Relaxed structures: Imma Zn2SnO4(100) [spinel (110)] on P42/nmc HfO2(100)

1 cell of Zn2SnO4(100) on 3 of HfO2(100), with [010] along [011]; the film is strained by +2.2% and −0.2% in the plane and −1.0% along its normal. The learned potential PET-MAD placed the film on the substrate, for up to three pairs of terminations. DFT then relaxed up to 6 Å on each side of the interface, with the rest of the substrate held and the rest of the film rigid, and the same atoms of each slab alone.

The interface (33 Hf, 130 O, 16 Sn and 32 Zn atoms), relaxed in r2SCAN+rVV10:
211
Lattice="3.5642 5.1523 0 -7.1284 5.1523 0 0 0 57.6" pbc="T T F"
O -1.783 3.343 7.217
O 1.781 3.343 7.217
O -5.347 6.063 7.152
O -1.782 6.063 7.152
O 1.782 6.063 7.152
O -1.783 8.495 7.217
Hf -0.001 2.046 7.492
Hf -3.565 7.199 7.492
Hf -0.001 7.199 7.492
Hf -5.346 4.676 8.757
Hf -1.782 4.676 8.757
Hf 1.782 4.676 8.757
O 0.001 0.693 9.004
O -3.563 5.846 9.004
O 0.001 5.846 9.004
O -3.565 3.313 9.051
O -0.001 3.313 9.051
O -3.565 8.465 9.051
O -5.348 4.135 10.817
O -1.784 4.135 10.817
O 1.78 4.135 10.817
O -1.782 1.568 10.973
Hf 0.002 2.522 10.983
O -5.346 6.72 10.973
O -1.782 6.72 10.973
Hf -3.562 7.675 10.983
Hf 0.002 7.675 10.983
O 0 1.038 12.656
O -3.564 3.615 12.656
O 0 3.614 12.656
Hf -5.346 5.152 12.656
Hf -1.782 5.152 12.656
Hf 1.782 5.152 12.656
O -3.564 6.191 12.656
O 0 6.191 12.656
O -3.564 8.767 12.656
O -1.782 1.538 14.439
Hf -3.564 2.576 14.439
Hf 0 2.576 14.439
O -5.346 4.114 14.439
O -1.782 4.114 14.439
O 1.782 4.114 14.439
O -5.346 6.69 14.439
O -1.782 6.69 14.439
Hf -3.564 7.728 14.439
O 0 1.038 16.221
O -3.564 3.615 16.221
O 0 3.614 16.221
Hf -5.346 5.152 16.221
Hf -1.782 5.152 16.221
Hf 1.782 5.152 16.221
O -3.564 6.191 16.221
O 0 6.191 16.221
O -3.564 8.767 16.221
O -1.782 1.538 18.003
Hf -3.564 2.576 18.003
Hf 0 2.576 18.003
O -5.346 4.114 18.003
O -1.782 4.114 18.003
O 1.782 4.114 18.003
O -5.346 6.69 18.003
O -1.782 6.69 18.003
Hf -3.564 7.728 18.003
O 0 1.038 19.785
O -3.564 3.615 19.785
O 0 3.614 19.785
Hf -5.346 5.152 19.785
Hf -1.782 5.152 19.785
Hf 1.782 5.152 19.785
O -3.564 6.191 19.785
O 0 6.191 19.785
O -3.564 8.767 19.785
O -1.775 1.69 21.223
Hf -0.017 2.516 21.531
O -5.395 4.095 21.504
Hf -3.551 2.574 21.608
O 1.914 4.143 21.625
O -1.811 6.667 21.632
Hf -3.542 7.825 21.588
O -1.941 4.111 21.668
O -5.269 6.656 21.712
O 0.247 6.199 23.099
O -0.145 1.026 23.157
O 0.041 3.649 23.314
Hf -5.363 5.127 23.283
Hf -1.548 5.237 23.306
O -3.406 8.777 23.526
O -4.194 3.423 23.583
O -3.46 6.129 23.641
Hf 1.829 4.899 23.651
O -1.984 3.678 24.767
Hf -0.08 2.353 24.942
O 1.79 3.485 25.136
O -5.65 6.104 25.129
O -0.996 5.862 25.237
O 1.797 6.298 25.249
Hf -3.738 7.446 25.248
Hf 0.002 7.574 25.285
O -1.978 8.257 26.003
O -3.427 5.796 26.528
Sn -1.716 4.588 26.647
Zn -5.213 4.901 26.677
O -0.353 3.071 26.783
O -3.006 3.113 27.356
Zn -1.312 1.933 28.036
O -6.377 5.668 27.996
O -4.366 8.1 27.988
O -1.048 5.702 28.098
Zn -2.585 6.915 28.138
O 1.826 5.66 29.288
Sn -5.463 6.963 29.329
Sn -3.689 9.52 29.33
Zn -3.77 3.831 29.363
O -2.021 8.306 29.428
O -0.073 2.889 29.469
Zn 0.017 4.866 29.459
O -3.758 5.799 29.458
O -6.38 5.657 30.759
O -4.579 8.263 30.757
Zn -0.937 1.754 30.926
O -2.767 3.071 30.932
Zn -2.842 6.975 30.915
O -1.022 5.678 30.996
O -0.299 3.104 32.348
Zn 1.535 3.852 32.348
Sn -1.905 4.38 32.347
Zn -5.346 4.906 32.348
O -3.512 5.655 32.348
O 1.598 5.842 32.346
Sn -0.123 6.957 32.348
O -1.847 8.069 32.348
O -2.785 3.083 33.744
O -1.025 5.676 33.744
Zn -1.014 1.803 33.829
Zn -2.795 6.955 33.83
O -6.371 5.677 33.916
O -4.568 8.238 33.915
O -0.065 2.916 35.311
Zn -3.811 3.852 35.311
Zn 0 4.906 35.312
O 1.834 5.655 35.312
O -3.748 5.843 35.31
Sn -5.469 6.957 35.311
O -2.081 8.256 35.312
Sn -3.687 9.532 35.311
O -6.371 5.676 36.707
O -4.567 8.236 36.707
Zn -1.013 1.803 36.794
Zn -2.796 6.955 36.793
O -2.786 3.085 36.879
O -1.025 5.677 36.879
O -0.299 3.104 38.275
Zn 1.535 3.852 38.275
Sn -1.905 4.38 38.275
Zn -5.346 4.906 38.275
O -3.512 5.655 38.276
O 1.598 5.842 38.274
Sn -0.123 6.957 38.275
O -1.847 8.069 38.275
O -2.785 3.083 39.671
O -1.025 5.676 39.671
Zn -1.014 1.803 39.757
O -6.371 5.677 39.843
Zn -2.795 6.955 39.757
O -4.568 8.238 39.842
O -0.065 2.916 41.238
Zn -3.811 3.852 41.238
Zn 0 4.906 41.239
O 1.834 5.655 41.239
O -3.748 5.843 41.237
Sn -5.469 6.957 41.238
O -2.081 8.256 41.239
Sn -3.687 9.532 41.238
O -6.371 5.676 42.634
O -4.567 8.236 42.634
Zn -1.013 1.803 42.721
Zn -2.796 6.955 42.72
O -2.786 3.085 42.806
O -1.025 5.677 42.807
O -0.299 3.104 44.203
Zn 1.535 3.852 44.202
Sn -1.905 4.38 44.202
Zn -5.346 4.906 44.203
O -3.512 5.655 44.203
O 1.598 5.842 44.201
Sn -0.123 6.957 44.202
O -1.847 8.069 44.202
Zn -0.982 1.776 45.644
O -2.777 3.085 45.594
O -1.057 5.693 45.564
Zn -2.815 6.951 45.69
O -6.327 5.686 45.759
O -4.56 8.198 45.805
O -0.056 2.935 47.123
Zn -0.026 4.903 47.082
O 1.818 5.585 47.112
Sn -3.625 9.531 47.124
O -2.061 8.237 47.183
Zn -3.764 3.814 47.256
O -3.776 5.841 47.308
Sn -5.493 6.953 47.251
Zn -1.173 1.929 48.447
O -6.625 5.798 48.533
O -0.985 5.508 48.599
Zn -2.636 6.755 48.64
O -4.539 8.269 48.609
O -2.776 2.967 48.708
Zn 2.045 4.471 49.691
Sn -0.192 6.818 49.851
O -1.952 7.449 50.325
O 1.539 6.013 50.437

The strained slab of Imma Zn2SnO4(100) [spinel (110)] alone (64 O, 16 Sn and 32 Zn atoms), relaxed in r2SCAN+rVV10:
112
Lattice="3.5642 5.1523 0 -7.1284 5.1523 0 0 0 38.4" pbc="T T F"
O -1.096 2.727 7.141
O -3.19 5.893 7.101
Sn -2.072 4.309 7.615
Zn -4.756 5.188 7.938
O -3.742 3.554 8.434
Zn -0.982 1.726 8.698
O -1.125 5.525 8.843
O -6.35 5.684 8.826
Zn -2.564 6.923 8.85
O -4.399 8.117 8.92
O 1.863 5.68 10.1
O -0.082 2.896 10.211
Zn 0.018 4.91 10.239
Sn -3.683 9.502 10.218
O -3.796 5.816 10.296
Sn -5.457 7.008 10.273
O -2.096 8.223 10.335
Zn -3.855 3.822 10.371
O -6.393 5.669 11.624
Zn -0.988 1.787 11.73
O -4.599 8.289 11.677
O -2.764 3.068 11.819
O -1.008 5.67 11.844
Zn -2.825 6.942 11.755
O -0.299 3.104 13.217
Zn 1.535 3.853 13.216
Sn -1.905 4.381 13.216
Zn -5.346 4.907 13.217
O -3.512 5.656 13.217
O 1.598 5.843 13.215
Sn -0.123 6.958 13.216
O -1.847 8.069 13.216
O -2.785 3.084 14.612
O -1.025 5.677 14.612
Zn -1.014 1.803 14.698
Zn -2.795 6.956 14.699
O -6.371 5.677 14.784
O -4.568 8.238 14.784
O -0.065 2.917 16.18
Zn -3.811 3.853 16.18
Zn 0 4.907 16.18
O 1.834 5.656 16.181
O -3.748 5.843 16.179
Sn -5.469 6.958 16.18
O -2.081 8.257 16.18
Sn -3.687 9.533 16.18
O -6.371 5.677 17.576
O -4.567 8.236 17.576
Zn -1.013 1.804 17.663
O -2.786 3.086 17.748
O -1.025 5.677 17.748
Zn -2.796 6.956 17.662
O -0.299 3.104 19.144
Zn 1.535 3.853 19.144
Sn -1.905 4.381 19.143
Zn -5.346 4.907 19.144
O -3.512 5.656 19.144
O 1.598 5.843 19.142
Sn -0.123 6.958 19.144
O -1.847 8.069 19.144
O -2.785 3.084 20.54
O -1.025 5.677 20.54
Zn -1.014 1.803 20.625
Zn -2.795 6.956 20.626
O -6.371 5.677 20.712
O -4.568 8.238 20.711
O -0.065 2.917 22.107
Zn -3.811 3.853 22.107
Zn 0 4.907 22.108
O 1.834 5.656 22.108
O -3.748 5.843 22.106
Sn -5.469 6.958 22.107
O -2.081 8.257 22.108
Sn -3.687 9.533 22.107
O -6.371 5.677 23.503
O -4.567 8.236 23.503
Zn -1.013 1.804 23.59
Zn -2.796 6.956 23.589
O -2.786 3.086 23.675
O -1.025 5.677 23.675
O -0.299 3.104 25.071
Zn 1.535 3.853 25.071
Sn -1.905 4.381 25.07
Zn -5.346 4.907 25.071
O -3.512 5.656 25.072
O 1.598 5.843 25.07
Sn -0.123 6.958 25.071
O -1.847 8.069 25.071
O -1.057 5.693 26.432
Zn -0.982 1.777 26.513
O -2.777 3.086 26.462
O -6.327 5.687 26.628
Zn -2.815 6.951 26.559
O -4.56 8.199 26.674
O -0.056 2.936 27.992
Zn -0.026 4.904 27.951
O 1.818 5.586 27.98
Sn -3.625 9.532 27.992
Zn -3.764 3.815 28.125
Sn -5.493 6.954 28.12
O -2.061 8.237 28.052
O -3.776 5.842 28.177
Zn -1.173 1.93 29.316
O -6.625 5.799 29.402
O -0.985 5.509 29.468
Zn -2.636 6.756 29.509
O -4.539 8.27 29.478
O -2.776 2.968 29.577
Zn 2.046 4.472 30.56
Sn -0.192 6.818 30.72
O -1.952 7.45 31.194
O 1.539 6.014 31.306

The interface (33 Hf, 130 O, 16 Sn and 32 Zn atoms), relaxed in r2SCAN+rVV10:
211
Lattice="3.5642 5.1523 0 -7.1284 5.1523 0 0 0 57.6" pbc="T T F"
O -1.783 3.343 7.229
O 1.781 3.343 7.229
O -5.347 6.063 7.164
O -1.782 6.063 7.164
O 1.782 6.063 7.164
O -1.783 8.495 7.229
Hf -0.001 2.046 7.504
Hf -3.565 7.199 7.504
Hf -0.001 7.199 7.504
Hf -5.346 4.676 8.768
Hf -1.782 4.676 8.768
Hf 1.782 4.676 8.768
O 0.001 0.693 9.016
O -3.563 5.846 9.016
O 0.001 5.846 9.016
O -3.565 3.313 9.063
O -0.001 3.313 9.063
O -3.565 8.465 9.063
O -5.348 4.135 10.829
O -1.784 4.135 10.829
O 1.78 4.135 10.829
O -1.782 1.568 10.985
Hf 0.002 2.522 10.995
O -5.346 6.72 10.985
O -1.782 6.72 10.985
Hf -3.562 7.675 10.995
Hf 0.002 7.675 10.995
O 0 1.038 12.668
O -3.564 3.615 12.668
O 0 3.614 12.668
Hf -5.346 5.152 12.668
Hf -1.782 5.152 12.668
Hf 1.782 5.152 12.668
O -3.564 6.191 12.668
O 0 6.191 12.668
O -3.564 8.767 12.668
O -1.782 1.538 14.45
Hf -3.564 2.576 14.45
Hf 0 2.576 14.45
O -5.346 4.114 14.45
O -1.782 4.114 14.45
O 1.782 4.114 14.45
O -5.346 6.69 14.45
O -1.782 6.69 14.45
Hf -3.564 7.728 14.45
O 0 1.038 16.233
O -3.564 3.615 16.233
O 0 3.614 16.233
Hf -5.346 5.152 16.233
Hf -1.782 5.152 16.233
Hf 1.782 5.152 16.233
O -3.564 6.191 16.233
O 0 6.191 16.233
O -3.564 8.767 16.233
O -1.782 1.538 18.015
Hf -3.564 2.576 18.015
Hf 0 2.576 18.015
O -5.346 4.114 18.015
O -1.782 4.114 18.015
O 1.782 4.114 18.015
O -5.346 6.69 18.015
O -1.782 6.69 18.015
Hf -3.564 7.728 18.015
O 0 1.038 19.797
O -3.564 3.615 19.797
O 0 3.614 19.797
Hf -5.346 5.152 19.797
Hf -1.782 5.152 19.797
Hf 1.782 5.152 19.797
O -3.564 6.191 19.797
O 0 6.191 19.797
O -3.564 8.767 19.797
O -5.331 6.783 21.405
O -1.76 6.702 21.502
Hf -3.53 7.662 21.478
Hf 0.005 7.701 21.49
Hf 0.032 2.576 21.573
O -1.834 4.132 21.611
O -5.275 4.168 21.6
O 1.663 4.156 21.64
O -1.766 1.523 21.694
O -3.622 3.354 23.345
O -3.49 8.69 23.266
O 0.262 0.895 23.399
O -3.563 6.078 23.367
O -0.228 3.425 23.489
Hf 1.91 5.115 23.476
Hf -5.252 4.804 23.635
Hf -1.873 4.799 23.6
O -0.095 5.915 23.584
O -1.61 1.493 24.883
Hf -3.562 7.537 24.892
O 1.874 3.72 25.024
Hf 0.269 2.307 25.08
Hf -0.042 7.296 25.108
O -2.546 3.881 25.339
O -1.86 8.733 25.252
O -5.177 6.322 25.419
O -1.92 6.291 25.432
Zn -2.439 4.945 26.849
O -0.454 3.283 26.861
O 0.662 6.275 26.968
O 0.012 0.868 28.236
Sn -1.566 2.117 28.178
Sn 0.309 4.673 28.184
O -3.14 3.502 28.259
O 1.982 3.561 28.31
O -1.545 5.762 28.358
Zn -5.489 6.882 28.598
Zn -1.15 7.63 28.594
O -0.661 3.415 29.613
Zn 2.974 4.685 29.604
O 1.106 6.006 29.619
Zn -2.364 4.631 29.817
O -4.233 5.983 29.829
O -2.402 8.531 29.82
O 0.3 0.64 31.19
Zn 0.346 2.661 31.192
O 2.201 3.384 31.217
O -3.397 3.564 31.227
Sn -5.111 4.691 31.226
O -1.723 6.009 31.241
Zn 0.144 6.699 31.221
Sn -3.337 7.27 31.22
O -4.205 5.967 32.606
O -2.445 8.56 32.606
Zn -2.435 4.688 32.692
Zn 2.912 4.688 32.692
O -0.662 3.406 32.777
O 1.141 5.967 32.778
O 0.065 0.836 34.174
Sn -1.543 2.111 34.173
O -3.148 3.387 34.174
O 1.964 3.575 34.174
Sn 0.239 4.686 34.174
O -1.482 5.801 34.172
Zn -5.23 6.737 34.174
Zn -1.419 7.791 34.174
O -0.663 3.408 35.57
O 1.141 5.967 35.57
Zn -2.434 4.688 35.655
Zn 2.912 4.688 35.656
O -4.205 5.967 35.742
O -2.444 8.558 35.741
O 0.3 0.648 37.136
Zn 0.364 2.639 37.137
O 2.198 3.387 37.138
O -3.383 3.575 37.137
Sn -5.107 4.686 37.137
O -1.717 5.988 37.138
Zn 0.116 6.737 37.138
Sn -3.325 7.263 37.137
O -4.205 5.967 38.533
O -2.445 8.56 38.533
Zn -2.435 4.688 38.62
Zn 2.912 4.688 38.619
O -0.662 3.406 38.705
O 1.141 5.967 38.705
O 0.065 0.836 40.101
Sn -1.543 2.111 40.1
O -3.148 3.387 40.101
O 1.964 3.575 40.101
Sn 0.239 4.686 40.101
O -1.482 5.801 40.099
Zn -5.23 6.737 40.101
Zn -1.419 7.791 40.101
O -0.663 3.408 41.497
O 1.141 5.967 41.497
Zn -2.434 4.688 41.583
Zn 2.912 4.688 41.583
O -4.205 5.967 41.669
O -2.444 8.558 41.668
O 0.3 0.648 43.063
Zn 0.364 2.639 43.064
O 2.198 3.387 43.065
O -3.383 3.575 43.064
Sn -5.107 4.686 43.064
O -1.717 5.988 43.065
Zn 0.116 6.737 43.065
Sn -3.325 7.263 43.064
Zn -2.435 4.688 44.547
Zn 2.912 4.688 44.546
O -4.205 5.967 44.46
O -2.445 8.56 44.46
O -0.662 3.406 44.632
O 1.141 5.967 44.632
O 0.071 0.854 46.029
Sn -1.555 2.117 46.007
O -3.158 3.38 46.024
O 1.955 3.566 46.028
Sn 0.232 4.694 46.015
O -1.487 5.802 46.029
Zn -5.178 6.696 46.052
Zn -1.464 7.827 46.087
O -0.658 3.399 47.406
Zn 3.013 4.626 47.438
O 1.16 5.96 47.402
Zn -2.43 4.708 47.618
O -4.256 6.009 47.651
O -2.47 8.58 47.691
Zn -0.094 6.912 48.568
Zn 0.521 2.505 48.655
O -3.369 3.548 48.943
O -1.672 6.021 48.931
O 0.188 0.697 49.032
O 2.098 3.449 49.027
Sn -5.015 4.683 49.167
Sn -3.29 7.193 49.162
Zn 2.966 4.616 50.238
O -4.354 6.079 50.397
O -2.603 8.678 50.437

The strained slab of Imma Zn2SnO4(100) [spinel (110)] alone (64 O, 16 Sn and 32 Zn atoms), relaxed in r2SCAN+rVV10:
112
Lattice="3.5642 5.1523 0 -7.1284 5.1523 0 0 0 38.4" pbc="T T F"
O -0.822 3.537 7.385
O 0.996 6.086 7.422
Zn -2.398 4.637 7.567
Sn -1.514 2.059 8.66
Sn 0.323 4.697 8.655
O -3.239 3.457 8.796
O -1.588 5.851 8.79
O 0.103 0.889 8.886
O 1.966 3.563 8.877
Zn -1.245 7.656 9.186
Zn -5.448 6.928 9.286
O -0.685 3.438 10.136
Zn 2.92 4.716 10.199
O 1.081 6.026 10.166
Zn -2.331 4.634 10.382
O -4.185 5.968 10.423
O -2.437 8.56 10.417
Zn 0.313 2.69 11.739
O 0.299 0.659 11.787
O 2.189 3.385 11.79
O -3.392 3.578 11.792
Sn -5.112 4.703 11.807
O -1.711 6.018 11.79
Zn 0.168 6.707 11.774
Sn -3.335 7.279 11.815
O -4.205 5.977 13.187
O -2.445 8.569 13.187
Zn -2.434 4.697 13.274
Zn 2.913 4.698 13.273
O -0.661 3.415 13.359
O 1.141 5.976 13.359
O 0.065 0.845 14.756
Sn -1.543 2.12 14.755
O -3.148 3.397 14.755
O 1.964 3.584 14.755
Sn 0.24 4.695 14.755
O -1.482 5.81 14.754
Zn -5.23 6.746 14.755
Zn -1.418 7.8 14.755
O -0.663 3.417 16.151
Zn -2.434 4.698 16.237
Zn 2.912 4.697 16.237
O 1.142 5.977 16.151
O -4.205 5.976 16.323
O -2.443 8.567 16.322
O 0.301 0.658 17.717
Zn 0.364 2.648 17.718
O 2.198 3.397 17.719
O -3.382 3.584 17.718
Sn -5.107 4.695 17.718
O -1.717 5.997 17.719
Zn 0.117 6.746 17.719
Sn -3.325 7.272 17.718
O -4.205 5.977 19.114
O -2.445 8.569 19.114
Zn -2.434 4.697 19.201
Zn 2.913 4.698 19.2
O -0.661 3.415 19.286
O 1.141 5.976 19.287
O 0.065 0.845 20.683
Sn -1.543 2.12 20.682
O -3.148 3.397 20.683
O 1.964 3.584 20.682
Sn 0.24 4.695 20.682
O -1.482 5.81 20.681
Zn -5.23 6.746 20.683
Zn -1.418 7.8 20.682
O -0.663 3.417 22.078
O 1.142 5.977 22.078
Zn -2.434 4.698 22.164
Zn 2.912 4.697 22.165
O -2.443 8.567 22.25
O -4.205 5.976 22.25
O 0.301 0.658 23.645
Zn 0.364 2.648 23.646
O 2.198 3.397 23.646
O -3.382 3.584 23.646
Sn -5.107 4.695 23.646
O -1.717 5.997 23.646
Zn 0.117 6.746 23.646
Sn -3.325 7.272 23.645
O -4.205 5.977 25.042
O -2.445 8.569 25.042
Zn -2.434 4.697 25.128
Zn 2.913 4.698 25.127
O -0.661 3.415 25.213
O 1.141 5.976 25.214
O 0.072 0.863 26.61
Sn -1.555 2.127 26.588
O -3.158 3.389 26.606
O 1.956 3.575 26.61
Sn 0.233 4.703 26.596
O -1.486 5.811 26.611
Zn -5.178 6.706 26.633
Zn -1.464 7.837 26.668
O -0.657 3.408 27.988
Zn 3.013 4.635 28.019
O 1.16 5.969 27.983
Zn -2.43 4.718 28.2
O -4.256 6.018 28.232
O -2.47 8.59 28.273
Zn -0.094 6.921 29.149
Zn 0.521 2.515 29.236
O -3.368 3.557 29.524
O -1.672 6.03 29.513
O 0.189 0.707 29.613
O 2.098 3.458 29.608
Sn -5.014 4.693 29.748
Sn -3.29 7.202 29.743
Zn 2.967 4.625 30.82
O -4.354 6.088 30.979
O -2.602 8.687 31.018
